Relaxed structures from a DFT study of interstitial O in amorphous In-Ga-Zn oxide (In:Ga:Zn = 5:1:6)

They can include metastable forms and reference structures, such as a clean host or a free molecule. Learned potentials proposed many of the starting structures, and made any amorphous part.

A periodic cell (Ga6In30O91Zn36), relaxed in r2SCAN:
163
Lattice="12.6607 0 0 0 12.6607 0 0 0 12.6607" pbc="T T T"
O 7.444 0.557 0.134
Zn 2.508 2.187 0.074
O 10.062 3.838 0.157
Zn 0.42 6.985 0.165
O 2.17 11.901 0.225
O 5.672 7.087 0.261
O 2.917 4.176 0.395
In 3.796 6.104 0.485
O 11.241 7.938 0.517
Zn 5.853 1.973 0.566
In 2.582 9.827 0.646
O 6.931 3.609 0.676
In 6.192 11.493 0.791
O 6.924 9.536 0.86
In 6.849 5.647 1.234
In 11.679 0.106 1.32
O 3.236 7.878 1.434
O 11.882 2.272 1.605
O 8.622 6.926 1.554
Zn 5.139 8.586 1.628
O 4.438 10.474 1.565
O 11.725 10.549 1.569
Zn 9.68 10.628 1.629
Ga 10.289 3.207 1.896
Zn 8.179 0.789 1.965
O 2.335 1.789 1.967
O 0.598 6.631 2.077
Zn 2.414 12.503 2.134
O 4.807 5.214 2.153
O 9.873 12.507 2.319
In 3.511 3.528 2.436
Zn 7.694 8.453 2.38
O 5.338 2.341 2.473
Zn 11.633 7.805 2.489
O 8.823 2.444 2.636
O 2.028 10.042 2.626
O 6.57 12.459 2.674
O 0.461 12.569 2.818
Zn 7.123 3.284 3.031
O 10.785 4.581 3.036
Zn 12.644 5.083 3.019
O 7.505 5.19 3.234
Zn 9.398 5.942 3.205
O 5.968 7.781 3.19
O 8.664 9.937 3.151
In 2.12 7.858 3.269
In 0.527 1.995 3.361
O 1.502 3.885 3.411
In 0.204 10.517 3.434
Zn 4.03 10.455 3.574
Zn 4.88 6.234 3.813
O 3.5 12.332 3.812
In 5.212 0.919 4.018
O 10.432 7.435 4.007
O 0.208 8.444 3.98
Zn 7.405 11.231 4.01
O 2.968 6.176 4.187
In 10.339 0.105 4.428
O 11.215 1.992 4.43
O 11.072 10.764 4.531
O 3.931 3.689 4.624
O 3.621 8.818 4.606
O 5.777 10.55 4.759
O 8.364 0.031 4.884
O 6.845 2.525 4.912
Zn 10.374 3.664 5.01
Ga 1.977 4.886 4.972
Zn 7.651 6.154 5.015
Zn 5.774 8.621 4.985
In 9.549 9.192 5.008
O 3.782 2.285 5.11
O 0.052 5.177 5.195
O 0.974 1.212 5.268
O 7.76 8.059 5.318
Zn 2.291 12.409 5.35
O 9.204 5.107 5.489
O 1.26 10.73 5.473
O 5.791 5.728 5.634
In 12.072 7.145 5.594
Zn 5.641 3.782 5.676
Ga 7.542 1.201 6.011
O 5.825 0.4 6.119
In 2.485 9.121 6.341
O 1.309 7.437 6.44
Zn 12.041 1.462 6.503
Zn 2.123 2.209 6.481
In 12.092 10.709 6.476
O 11.143 8.812 6.558
O 8.65 10.369 6.633
Zn 5.469 11.175 6.569
O 10.97 12.481 6.601
O 2.101 4.155 6.65
O 10.905 3.097 6.932
O 3.004 0.58 7.07
O 5.556 8.283 7.067
Zn 7.517 8.901 7.223
O 3.663 10.621 7.235
Zn 9.419 5.492 7.348
Ga 5.359 6.488 7.258
Zn 4.777 1.348 7.475
In 12.632 4.25 7.462
O 8.403 1.194 7.634
O 5.34 3.293 7.578
O 11.301 6.052 7.639
O 0.642 2.235 7.909
In 9.251 11.891 7.924
O 8.678 7.459 8.038
Zn 3.462 4.165 8.085
O 3.788 6.058 8.097
Zn 1.801 6.777 8.192
O 6.213 10.604 8.311
O 0.485 10.986 8.334
O 8.504 4.166 8.497
In 10.695 8.114 8.543
O 2.649 8.483 8.573
In 2.517 11.879 8.56
In 9.885 2.517 8.73
Ga 6.7 3.913 8.744
O 6.282 5.766 8.781
In 4.556 9.385 8.88
O 1.095 5.196 9.057
O 10.359 10.131 9.158
O 4.843 0.665 9.292
O 10.673 0.21 9.365
O 12.596 7.86 9.469
Ga 11.728 11.383 9.503
Zn 1.483 2.088 9.589
O 3.157 3.275 9.752
O 11.382 3.698 9.799
In 7.834 6.825 9.837
In 6.289 12.015 9.849
Zn 4.572 6.514 9.922
In 11.903 5.797 9.967
O 8.289 11.754 9.952
O 5.688 8.094 10.122
In 1.353 9.245 10.101
O 2.003 0.349 10.235
O 3.115 10.538 10.171
O 10.128 6.796 10.303
O 6.425 3.191 10.382
Zn 4.703 2.28 10.459
O 9.268 2.141 10.74
Zn 9.079 10.069 10.729
O 12.592 10.767 11.004
In 1.974 4.582 11.054
O 3.203 6.262 11.155
O 8.268 8.441 11.196
In 9.427 0.212 11.395
Zn 3.614 12.234 11.434
O 1.051 2.634 11.482
O 5.377 11.297 11.549
O 7.954 5.697 11.645
Zn 0.742 12.494 11.603
In 8.156 3.605 11.674
In 11.647 2.938 11.777
O 0.148 5.389 11.821
Zn 6.417 8.617 11.862
O 11.609 0.697 11.992
O 4.266 1.439 12.185
O 1.186 8.729 12.194
In 9.529 7.059 12.327
O 9.747 10.992 12.333
Zn 11.931 9.69 12.51

A periodic cell (Ga6In30O91Zn36), relaxed in HSE06:
163
Lattice="12.6607 0 0 0 12.6607 0 0 0 12.6607" pbc="T T T"
Zn 2.503 2.212 0.094
O 7.316 0.569 0.196
O 10.054 3.702 0.155
Zn 0.418 6.971 0.163
O 2.178 11.887 0.219
O 5.689 7.047 0.27
O 2.898 4.194 0.427
In 3.809 6.093 0.499
O 11.239 7.936 0.505
Zn 5.838 1.958 0.595
O 6.928 3.618 0.682
In 2.596 9.827 0.654
O 6.905 9.527 0.845
In 6.169 11.484 0.801
In 11.675 0.113 1.328
In 6.857 5.63 1.251
O 3.244 7.869 1.432
O 8.624 6.918 1.546
O 11.894 2.251 1.642
Zn 5.146 8.568 1.629
O 4.436 10.456 1.575
O 11.722 10.564 1.552
Zn 9.68 10.652 1.613
Ga 10.287 3.16 1.915
Zn 8.151 0.774 1.964
O 2.334 1.795 1.986
O 0.59 6.626 2.075
Zn 2.413 12.508 2.129
O 4.802 5.205 2.166
O 9.871 12.518 2.317
Zn 7.694 8.453 2.366
O 5.327 2.344 2.501
In 3.509 3.528 2.451
Zn 11.637 7.8 2.478
O 2.015 10.032 2.611
O 8.813 2.423 2.651
O 6.539 12.444 2.709
O 0.46 12.563 2.809
O 10.789 4.562 3.011
Zn 12.65 5.065 3.003
Zn 7.125 3.279 3.054
O 8.666 9.937 3.142
O 7.511 5.191 3.232
Zn 9.412 5.928 3.216
O 5.97 7.782 3.204
In 2.123 7.865 3.257
In 0.534 1.978 3.376
O 1.492 3.87 3.429
In 0.205 10.523 3.42
Zn 4.038 10.457 3.586
Zn 4.861 6.24 3.816
O 3.496 12.332 3.818
In 5.197 0.918 4.026
O 10.445 7.442 3.998
O 0.217 8.454 3.956
Zn 7.399 11.229 4.018
O 2.945 6.18 4.176
In 10.327 0.1 4.428
O 11.211 1.973 4.449
O 11.073 10.768 4.513
O 3.924 3.667 4.632
O 3.604 8.816 4.602
O 5.775 10.546 4.782
O 8.367 0.022 4.904
O 6.856 2.551 4.941
Zn 10.369 3.655 5.009
Ga 1.971 4.888 4.967
Zn 7.626 6.15 5.007
Zn 5.792 8.627 4.995
In 9.557 9.193 4.992
O 3.784 2.296 5.113
O 0.054 5.201 5.198
O 0.968 1.206 5.274
O 7.789 8.056 5.311
Zn 2.29 12.409 5.362
O 9.211 5.12 5.454
O 1.251 10.728 5.46
In 12.096 7.171 5.556
Zn 5.626 3.791 5.696
O 5.777 5.745 5.653
Ga 7.54 1.208 6.007
O 5.82 0.423 6.116
In 2.482 9.128 6.331
O 1.299 7.466 6.443
In 12.089 10.703 6.446
Zn 12.026 1.465 6.517
Zn 2.113 2.206 6.481
O 11.155 8.806 6.539
O 2.099 4.158 6.639
O 8.679 10.356 6.646
Zn 5.457 11.193 6.579
O 10.976 12.464 6.594
O 10.901 3.122 6.944
O 2.999 0.587 7.1
O 5.592 8.304 7.07
Zn 7.56 8.868 7.212
O 3.633 10.627 7.22
Zn 9.433 5.521 7.303
Ga 5.362 6.52 7.278
In 12.644 4.267 7.428
Zn 4.783 1.35 7.502
O 8.442 1.205 7.609
O 5.33 3.322 7.596
O 11.316 6.041 7.652
O 0.628 2.264 7.903
In 9.259 11.9 7.908
O 8.723 7.436 8.036
Zn 3.446 4.201 8.093
O 3.792 6.083 8.105
Zn 1.761 6.806 8.208
O 6.17 10.663 8.331
O 0.48 10.956 8.296
O 8.474 4.224 8.477
In 10.744 8.091 8.527
In 2.473 11.862 8.544
O 2.663 8.491 8.58
In 9.832 2.595 8.717
Ga 6.671 3.965 8.759
O 6.292 5.821 8.8
In 4.545 9.432 8.882
O 1.085 5.181 9.05
O 10.365 10.065 9.17
O 4.913 0.72 9.321
O 10.716 0.13 9.363
O 12.645 7.835 9.452
Ga 11.741 11.289 9.478
Zn 1.497 2.103 9.577
O 3.15 3.299 9.756
O 11.325 3.691 9.845
In 7.934 6.743 9.825
Zn 4.536 6.571 9.93
O 8.3 11.74 9.917
In 6.305 12.034 9.883
In 11.903 5.768 9.96
O 5.596 8.156 10.147
In 1.387 9.217 10.118
O 1.99 0.354 10.203
O 3.091 10.56 10.151
O 10.176 6.82 10.313
O 6.412 3.269 10.401
Zn 4.711 2.319 10.476
O 9.161 2.081 10.663
Zn 9.053 10.051 10.719
O 12.613 10.734 10.989
In 1.978 4.587 11.061
O 3.196 6.249 11.186
O 8.255 8.4 11.164
In 9.567 0.185 11.267
Zn 3.613 12.27 11.419
O 1.06 2.651 11.481
O 8.04 5.655 11.629
O 5.36 11.325 11.554
Zn 0.756 12.465 11.579
In 8.15 3.557 11.691
In 11.689 2.951 11.795
O 0.143 5.375 11.812
Zn 6.412 8.58 11.849
O 11.642 0.702 12.004
O 4.238 1.473 12.185
O 1.212 8.722 12.202
In 9.525 7.077 12.326
O 9.721 11.019 12.304
Zn 11.973 9.676 12.518

A periodic cell (Ga6In30O91Zn36, charge -1, net moment 1 μB), relaxed in r2SCAN:
163
Lattice="12.6607 0 0 0 12.6607 0 0 0 12.6607" pbc="T T T"
O 10.085 4.142 0.124
Zn 0.431 7.003 0.148
O 7.097 0.542 0.23
Zn 2.509 2.236 0.241
O 11.264 7.814 0.325
O 2.267 11.869 0.273
O 5.681 7.055 0.374
O 9.575 1.434 0.516
O 2.829 4.198 0.623
In 3.803 6.054 0.633
Zn 5.771 2.017 0.664
O 6.997 3.576 0.739
In 2.601 9.801 0.707
O 6.929 9.531 0.925
In 6.117 11.465 0.93
In 11.395 0.469 1.34
In 6.869 5.595 1.314
O 3.265 7.865 1.542
O 11.932 2.553 1.581
O 8.637 6.887 1.607
Zn 5.168 8.552 1.72
O 4.447 10.422 1.702
Zn 8.234 0.85 1.819
Ga 10.17 3.287 1.813
Zn 9.742 10.573 1.82
O 11.613 9.911 1.872
O 2.311 1.762 2.116
O 0.552 6.694 2.096
Zn 2.32 12.444 2.21
O 4.838 5.153 2.288
Zn 7.735 8.428 2.399
O 5.346 2.393 2.544
Zn 11.639 7.97 2.466
O 9.848 12.397 2.529
O 2.007 10.152 2.673
O 0.259 12.558 2.689
O 8.85 2.442 2.781
In 3.47 3.526 2.752
Zn 0.009 4.996 2.76
O 6.661 12.549 2.772
O 10.794 4.61 3.007
Zn 7.146 3.262 3.171
O 7.539 5.168 3.311
Zn 9.441 5.978 3.305
In 2.117 7.836 3.31
O 6.009 7.762 3.28
O 8.607 9.902 3.284
In 0.529 1.991 3.4
In 0.165 10.521 3.512
O 1.444 3.939 3.581
Zn 4.033 10.46 3.68
Zn 4.896 6.251 3.89
O 3.512 12.348 3.886
O 10.474 7.509 4.03
In 5.171 1.007 4.104
O 2.964 6.059 4.125
Zn 7.427 11.294 4.078
O 0.312 8.437 4.157
O 11.29 1.992 4.449
In 10.355 0.131 4.566
O 3.618 8.776 4.638
O 11.072 10.759 4.668
O 3.899 2.71 4.843
O 5.798 10.552 4.827
O 6.854 2.557 5.033
Zn 10.602 3.775 5.028
Zn 5.859 8.632 5.047
Zn 7.625 6.071 5.092
In 9.541 9.179 5.102
O 8.399 12.644 5.09
Ga 1.741 5.188 5.15
O 1.07 1.17 5.268
O 12.506 5.077 5.375
O 7.773 7.992 5.442
O 9.325 5.196 5.484
Zn 2.362 12.349 5.475
In 12.02 7.117 5.623
O 1.268 10.71 5.567
Zn 5.379 3.651 5.699
O 5.726 5.605 5.686
Ga 7.538 1.218 6.102
O 5.8 0.434 6.192
Zn 2.347 2.297 6.216
O 1.428 7.103 6.324
In 2.448 9.034 6.341
Zn 12.184 1.439 6.587
O 2.169 4.19 6.632
In 12.094 10.697 6.574
Zn 5.47 11.202 6.628
O 11.196 8.774 6.658
O 11.035 12.507 6.702
O 8.72 10.325 6.778
O 10.951 3.043 6.965
O 3.051 0.659 7.121
O 5.545 8.246 7.108
O 3.652 10.621 7.215
Ga 5.35 6.445 7.296
Zn 7.513 8.9 7.326
Zn 9.421 5.556 7.362
In 12.654 4.199 7.55
O 8.404 1.172 7.724
Zn 4.824 1.312 7.654
O 5.312 3.263 7.656
O 11.31 6.034 7.744
O 0.769 2.244 7.909
In 9.286 11.897 8.027
Zn 3.429 4.155 8.144
O 8.683 7.462 8.097
O 3.803 6.049 8.196
Zn 1.831 6.721 8.221
O 8.474 4.195 8.421
O 6.218 10.589 8.371
O 0.51 10.93 8.423
O 2.582 8.488 8.467
In 10.702 8.082 8.635
In 2.535 11.866 8.571
In 9.867 2.597 8.714
Ga 6.696 3.916 8.774
O 6.294 5.772 8.818
In 4.542 9.344 8.879
O 1.144 5.16 9.117
O 10.392 10.069 9.302
O 10.754 0.128 9.445
O 4.903 0.606 9.442
O 12.637 7.816 9.514
Zn 1.526 2.053 9.628
Ga 11.779 11.291 9.626
O 3.193 3.249 9.797
O 11.418 3.672 9.861
In 7.854 6.821 9.893
In 11.935 5.773 10.005
Zn 4.668 6.449 10.014
In 6.345 11.932 9.993
O 3.138 10.481 10.14
O 8.354 11.724 10.115
O 5.689 8.1 10.18
In 1.381 9.213 10.152
O 2.033 0.301 10.265
O 10.114 6.695 10.306
O 6.401 3.252 10.43
Zn 4.734 2.284 10.538
O 9.115 2.125 10.575
Zn 9.119 10.043 10.912
In 2.047 4.553 11.123
O 12.643 10.697 11.138
O 3.325 6.164 11.262
O 8.309 8.389 11.295
In 9.66 0.286 11.367
O 1.147 2.645 11.532
Zn 3.649 12.281 11.459
O 5.332 11.237 11.646
In 8.178 3.546 11.707
O 7.887 5.649 11.659
Zn 0.822 12.451 11.713
In 11.786 3.108 11.906
O 0.184 5.321 11.87
Zn 6.451 8.564 11.938
O 11.825 0.757 11.991
O 1.373 8.625 12.189
O 4.209 1.491 12.25
In 9.57 6.811 12.369
O 9.957 10.972 12.461
Zn 11.689 9.713 12.564

A periodic cell (Ga6In30O91Zn36, charge -1, net moment 1 μB), relaxed in HSE06:
163
Lattice="12.6607 0 0 0 12.6607 0 0 0 12.6607" pbc="T T T"
O 10.102 3.991 0.127
Zn 0.445 7.02 0.14
O 7.124 0.548 0.183
Zn 2.508 2.221 0.231
O 11.27 7.819 0.319
O 2.273 11.857 0.255
O 9.427 1.258 0.431
O 5.688 7 0.401
O 2.839 4.172 0.648
Zn 5.791 2.027 0.665
O 7.001 3.588 0.72
In 3.8 6.029 0.669
In 2.616 9.8 0.726
O 6.926 9.492 0.913
In 6.138 11.427 0.94
In 11.332 0.431 1.322
In 6.883 5.573 1.331
O 11.881 2.468 1.614
O 8.642 6.881 1.601
O 3.265 7.844 1.574
Zn 5.168 8.52 1.729
O 4.458 10.39 1.697
Zn 9.739 10.551 1.82
Ga 10.18 3.285 1.855
O 11.615 9.92 1.866
Zn 8.223 0.805 1.959
O 2.303 1.73 2.108
O 0.57 6.702 2.088
Zn 2.305 12.412 2.206
O 4.812 5.123 2.324
Zn 7.717 8.405 2.419
Zn 11.66 7.981 2.456
O 5.377 2.365 2.551
O 9.859 12.367 2.559
In 3.492 3.459 2.719
Zn 0.019 5.016 2.733
O 2.009 10.214 2.661
O 0.223 12.549 2.662
O 8.869 2.455 2.796
O 6.61 12.492 2.753
O 10.819 4.611 3.012
Zn 7.175 3.266 3.21
O 7.541 5.182 3.307
Zn 9.458 5.979 3.328
O 5.991 7.75 3.31
In 2.133 7.852 3.339
O 8.603 9.884 3.287
In 0.507 1.946 3.377
O 1.435 3.899 3.526
In 0.16 10.538 3.497
Zn 4.051 10.47 3.684
Zn 4.864 6.234 3.91
O 3.523 12.353 3.898
O 10.498 7.514 4.033
In 5.162 1.002 4.108
O 0.32 8.466 4.099
Zn 7.414 11.274 4.083
O 2.928 6.098 4.197
O 11.288 1.962 4.494
In 10.35 0.105 4.581
O 3.594 8.806 4.655
O 11.075 10.748 4.668
O 3.897 2.724 4.819
O 5.798 10.546 4.856
O 8.381 0.009 5.045
Zn 10.54 3.733 5.015
O 6.852 2.581 5.057
Ga 1.757 5.038 5.055
Zn 7.591 6.072 5.09
Zn 5.861 8.633 5.07
In 9.554 9.174 5.099
O 1.074 1.184 5.246
O 12.569 5.142 5.374
O 7.799 7.991 5.435
O 9.298 5.18 5.453
Zn 2.358 12.362 5.471
In 12.086 7.177 5.586
O 1.253 10.734 5.555
Zn 5.362 3.658 5.719
O 5.708 5.625 5.716
Ga 7.534 1.224 6.091
O 5.793 0.458 6.186
Zn 2.33 2.287 6.236
O 1.36 7.323 6.429
In 2.458 9.098 6.379
Zn 12.158 1.468 6.558
O 2.18 4.187 6.612
O 11.19 8.778 6.643
In 12.097 10.691 6.56
Zn 5.467 11.22 6.641
O 11.042 12.499 6.689
O 8.726 10.337 6.778
O 10.938 3.099 6.965
O 3.042 0.671 7.138
O 5.585 8.27 7.125
O 3.634 10.658 7.225
Zn 9.455 5.573 7.313
Ga 5.337 6.481 7.324
Zn 7.561 8.867 7.316
In 0.005 4.239 7.513
O 8.441 1.187 7.685
Zn 4.82 1.33 7.664
O 5.298 3.293 7.675
O 11.329 6.021 7.761
O 0.741 2.281 7.881
In 9.297 11.912 8.008
O 8.736 7.44 8.089
Zn 3.385 4.216 8.173
O 3.789 6.091 8.208
Zn 1.757 6.809 8.267
O 8.453 4.27 8.441
O 6.19 10.651 8.394
O 0.511 10.915 8.399
O 2.642 8.526 8.547
In 10.771 8.05 8.618
In 2.503 11.883 8.574
In 9.837 2.673 8.693
Ga 6.669 3.96 8.79
O 6.287 5.818 8.849
In 4.549 9.411 8.911
O 1.152 5.153 9.102
O 10.412 9.997 9.312
O 10.774 0.05 9.431
O 4.939 0.652 9.453
O 0.049 7.795 9.506
Zn 1.508 2.084 9.606
Ga 11.787 11.215 9.612
O 3.174 3.265 9.807
O 11.403 3.671 9.873
In 7.97 6.701 9.858
In 11.955 5.745 10.016
Zn 4.612 6.518 10.026
In 6.354 11.973 10.004
O 8.354 11.704 10.074
O 1.996 0.334 10.241
O 5.572 8.166 10.232
In 1.431 9.218 10.184
O 3.145 10.564 10.152
O 10.177 6.723 10.32
O 6.416 3.271 10.436
O 9.119 2.11 10.521
Zn 4.734 2.317 10.54
Zn 9.103 10.008 10.869
In 2.039 4.547 11.144
O 0.003 10.669 11.129
O 8.281 8.341 11.232
In 9.672 0.248 11.289
O 3.33 6.12 11.313
O 1.127 2.652 11.539
Zn 3.645 12.292 11.451
O 7.988 5.609 11.646
In 8.202 3.496 11.715
O 5.368 11.318 11.673
Zn 0.82 12.435 11.695
In 11.766 3.041 11.877
O 0.2 5.334 11.869
Zn 6.447 8.498 11.931
O 11.807 0.737 12
O 1.445 8.617 12.19
O 4.226 1.51 12.253
In 9.55 6.898 12.36
O 9.947 10.907 12.434
Zn 11.658 9.726 12.556

A periodic cell (Ga6In30O91Zn36, charge -2), relaxed in r2SCAN:
163
Lattice="12.6607 0 0 0 12.6607 0 0 0 12.6607" pbc="T T T"
O 10.081 4.314 0.12
Zn 0.446 7.018 0.136
O 7.17 0.532 0.22
Zn 2.505 2.209 0.214
O 11.267 7.801 0.321
O 2.303 11.841 0.27
O 5.677 7.06 0.39
O 9.759 1.654 0.453
O 2.841 4.179 0.616
In 3.796 6.055 0.637
Zn 5.83 1.968 0.655
O 7.013 3.577 0.737
In 2.633 9.782 0.716
O 6.949 9.536 0.946
In 6.147 11.485 0.935
In 11.413 0.54 1.319
In 6.865 5.591 1.317
O 12.001 2.664 1.578
O 8.643 6.872 1.609
O 3.273 7.852 1.581
Zn 5.186 8.555 1.735
O 4.463 10.41 1.711
Zn 8.287 0.907 1.823
Ga 10.137 3.296 1.755
Zn 9.731 10.601 1.825
O 11.589 9.9 1.874
O 2.325 1.725 2.095
O 0.562 6.655 2.078
Zn 2.327 12.405 2.212
O 4.819 5.154 2.296
Zn 7.757 8.421 2.395
O 5.367 2.385 2.526
Zn 11.639 7.946 2.454
O 9.866 12.433 2.494
Zn 12.654 4.907 2.586
In 3.504 3.478 2.7
O 1.998 10.183 2.662
O 0.247 12.567 2.677
O 8.876 2.49 2.823
O 6.56 12.512 2.803
O 10.788 4.606 2.997
Zn 7.158 3.259 3.186
O 7.51 5.179 3.32
Zn 9.436 5.967 3.309
In 2.115 7.831 3.334
O 6.014 7.758 3.297
O 8.608 9.908 3.292
In 0.553 1.966 3.397
O 1.455 3.919 3.512
In 0.151 10.524 3.498
Zn 4.062 10.464 3.691
Zn 4.891 6.243 3.897
O 3.5 12.338 3.903
O 10.469 7.506 4.036
In 5.174 0.987 4.088
O 0.292 8.437 4.106
Zn 7.399 11.289 4.063
O 2.955 6.084 4.191
In 10.347 0.129 4.548
O 11.311 1.978 4.455
O 3.603 8.792 4.648
O 11.069 10.763 4.667
O 3.894 2.704 4.819
O 5.798 10.534 4.869
O 6.845 2.559 5.045
Zn 10.545 3.739 4.972
Ga 1.742 5.057 5.048
Zn 7.614 6.069 5.094
Zn 5.858 8.62 5.063
In 9.537 9.181 5.109
O 8.389 12.647 5.056
O 1.08 1.172 5.274
O 12.547 5.089 5.389
O 9.314 5.181 5.474
O 7.778 7.985 5.458
Zn 2.361 12.341 5.486
In 12.039 7.133 5.604
O 1.254 10.715 5.57
Zn 5.364 3.645 5.698
O 5.714 5.606 5.695
Ga 7.534 1.208 6.091
O 5.799 0.431 6.202
Zn 2.36 2.28 6.237
O 1.361 7.257 6.406
In 2.461 9.065 6.378
Zn 12.168 1.446 6.577
O 2.181 4.18 6.601
In 12.086 10.696 6.583
O 11.178 8.775 6.657
Zn 5.485 11.201 6.659
O 11.027 12.508 6.703
O 8.709 10.333 6.786
O 10.936 3.054 6.956
O 3.058 0.659 7.133
O 5.547 8.256 7.123
O 3.652 10.635 7.239
Ga 5.328 6.456 7.299
Zn 7.52 8.893 7.334
Zn 9.414 5.55 7.355
In 12.659 4.218 7.486
O 8.411 1.159 7.704
Zn 4.837 1.311 7.669
O 5.296 3.269 7.657
O 11.297 6.016 7.751
O 0.752 2.258 7.9
Zn 3.407 4.166 8.147
O 8.694 7.463 8.108
In 9.289 11.892 8.051
O 3.783 6.054 8.197
Zn 1.781 6.758 8.249
O 8.454 4.19 8.401
O 6.222 10.608 8.407
O 0.502 10.941 8.435
O 2.629 8.489 8.533
In 10.719 8.069 8.645
In 2.525 11.876 8.585
In 9.847 2.591 8.704
Ga 6.676 3.937 8.776
O 6.292 5.795 8.81
In 4.558 9.369 8.929
O 1.13 5.136 9.094
O 10.401 10.062 9.308
O 10.75 0.134 9.472
O 4.924 0.616 9.459
O 0.004 7.786 9.503
Zn 1.484 2.06 9.633
Ga 11.774 11.297 9.654
O 3.174 3.243 9.791
O 11.361 3.629 9.922
In 7.856 6.846 9.911
In 11.923 5.723 9.998
Zn 4.668 6.455 10.01
In 6.368 11.956 10.039
O 8.372 11.729 10.129
O 5.699 8.099 10.205
In 1.392 9.204 10.166
O 3.136 10.514 10.163
O 2.033 0.318 10.265
O 10.124 6.678 10.314
O 6.352 3.309 10.439
O 8.981 2.096 10.51
Zn 4.718 2.294 10.547
Zn 9.113 10.047 10.927
In 2.041 4.549 11.123
O 12.639 10.645 11.147
O 3.336 6.146 11.265
O 8.331 8.385 11.31
In 9.636 0.341 11.415
O 1.134 2.658 11.533
Zn 3.675 12.258 11.46
O 7.86 5.648 11.646
In 8.168 3.55 11.69
O 5.35 11.192 11.655
Zn 0.863 12.392 11.718
In 11.751 3.058 11.943
O 0.193 5.335 11.864
O 11.9 0.699 11.98
Zn 6.481 8.57 11.96
O 1.45 8.589 12.179
O 4.222 1.473 12.254
In 9.63 6.658 12.396
O 9.941 11.005 12.468
Zn 11.628 9.715 12.57

A periodic cell (Ga6In30O91Zn36, charge -2), relaxed in HSE06:
163
Lattice="12.6607 0 0 0 12.6607 0 0 0 12.6607" pbc="T T T"
O 10.102 4.263 0.111
Zn 0.446 7.04 0.132
O 7.133 0.515 0.25
Zn 2.493 2.227 0.22
O 11.257 7.805 0.317
O 2.307 11.834 0.264
O 9.76 1.595 0.421
O 5.686 7.017 0.413
Zn 5.822 1.966 0.667
O 7.005 3.588 0.711
O 2.829 4.182 0.65
In 3.798 6.037 0.662
In 2.638 9.785 0.727
O 6.922 9.516 0.945
In 6.131 11.466 0.943
In 11.409 0.526 1.311
In 6.866 5.569 1.345
O 11.986 2.621 1.583
O 8.64 6.856 1.601
O 3.272 7.837 1.589
Zn 5.18 8.531 1.746
O 4.457 10.389 1.714
Zn 8.303 0.898 1.788
Ga 10.157 3.29 1.753
Zn 9.741 10.602 1.835
O 11.594 9.907 1.869
O 2.313 1.723 2.102
O 0.56 6.67 2.076
Zn 2.318 12.401 2.209
O 4.804 5.136 2.322
Zn 11.647 7.956 2.446
Zn 7.748 8.41 2.393
O 5.375 2.38 2.542
O 9.873 12.431 2.496
Zn 0.006 4.926 2.591
In 3.506 3.453 2.702
O 1.986 10.195 2.65
O 0.235 12.566 2.674
O 8.876 2.486 2.783
O 6.516 12.486 2.814
O 10.803 4.595 2.993
Zn 7.173 3.246 3.212
O 7.521 5.172 3.32
Zn 9.454 5.958 3.318
O 6.006 7.746 3.317
In 2.119 7.848 3.337
O 8.607 9.897 3.291
In 0.538 1.957 3.392
O 1.446 3.905 3.511
In 0.148 10.531 3.49
Zn 4.075 10.472 3.698
Zn 4.86 6.239 3.911
O 3.498 12.34 3.909
O 10.482 7.512 4.034
In 5.165 0.981 4.087
O 0.301 8.454 4.086
Zn 7.394 11.288 4.062
O 2.924 6.11 4.215
In 10.342 0.118 4.548
O 11.301 1.96 4.465
O 3.582 8.808 4.652
O 11.069 10.762 4.659
O 3.9 2.704 4.812
O 5.802 10.529 4.886
Zn 10.531 3.728 4.974
Ga 1.745 5.028 5.035
O 8.39 12.652 5.049
O 6.863 2.574 5.068
Zn 7.597 6.063 5.093
Zn 5.877 8.623 5.074
In 9.544 9.181 5.102
O 1.074 1.185 5.264
O 12.568 5.131 5.401
O 9.308 5.182 5.46
O 7.803 7.983 5.452
Zn 2.348 12.351 5.483
In 12.068 7.169 5.576
O 1.24 10.724 5.566
Zn 5.365 3.64 5.713
O 5.703 5.616 5.708
Ga 7.534 1.203 6.09
O 5.795 0.446 6.198
Zn 2.349 2.277 6.241
O 1.334 7.339 6.436
In 2.462 9.092 6.384
Zn 12.156 1.454 6.574
O 2.186 4.178 6.594
O 11.179 8.774 6.646
In 12.081 10.692 6.569
Zn 5.474 11.211 6.666
O 11.031 12.497 6.694
O 8.725 10.336 6.794
O 10.934 3.075 6.961
O 3.047 0.66 7.146
O 5.577 8.264 7.128
O 3.635 10.647 7.237
Zn 9.434 5.551 7.336
Ga 5.329 6.472 7.313
Zn 7.555 8.87 7.323
In 0.001 4.232 7.478
O 8.437 1.16 7.687
Zn 4.83 1.313 7.679
O 5.286 3.284 7.669
O 11.306 6.003 7.776
O 0.738 2.279 7.892
In 9.295 11.901 8.044
O 8.725 7.45 8.11
Zn 3.383 4.201 8.163
O 3.786 6.077 8.206
Zn 1.741 6.799 8.264
O 8.441 4.204 8.387
O 6.19 10.64 8.424
O 0.492 10.935 8.414
In 10.756 8.049 8.636
O 2.653 8.503 8.551
In 2.499 11.871 8.579
In 9.828 2.629 8.695
Ga 6.666 3.958 8.776
O 6.301 5.816 8.817
In 4.556 9.394 8.937
O 1.129 5.136 9.083
O 10.404 10.014 9.317
O 10.755 0.079 9.471
O 4.96 0.648 9.472
O 0.04 7.782 9.493
Zn 1.487 2.078 9.627
Ga 11.772 11.243 9.642
O 3.163 3.262 9.803
O 11.352 3.627 9.926
In 7.901 6.815 9.895
In 11.928 5.706 10.002
Zn 4.646 6.485 10.017
O 3.128 10.539 10.148
O 8.365 11.731 10.118
In 6.363 11.962 10.052
O 2.024 0.329 10.244
O 5.654 8.124 10.217
In 1.419 9.199 10.178
O 10.16 6.696 10.321
O 6.372 3.314 10.432
O 9.012 2.099 10.506
Zn 4.721 2.32 10.549
Zn 9.099 10.037 10.906
In 2.031 4.556 11.134
O 12.65 10.623 11.135
O 3.356 6.106 11.298
O 8.318 8.365 11.289
In 9.663 0.322 11.38
O 1.113 2.679 11.536
Zn 3.674 12.289 11.457
O 7.912 5.632 11.615
In 8.175 3.54 11.685
O 5.342 11.225 11.662
Zn 0.872 12.369 11.694
O 0.211 5.368 11.848
In 11.728 3.01 11.923
O 11.914 0.683 11.983
Zn 6.479 8.519 11.963
O 1.495 8.59 12.175
O 4.21 1.504 12.253
In 9.621 6.682 12.387
O 9.937 10.986 12.451
Zn 11.605 9.722 12.562
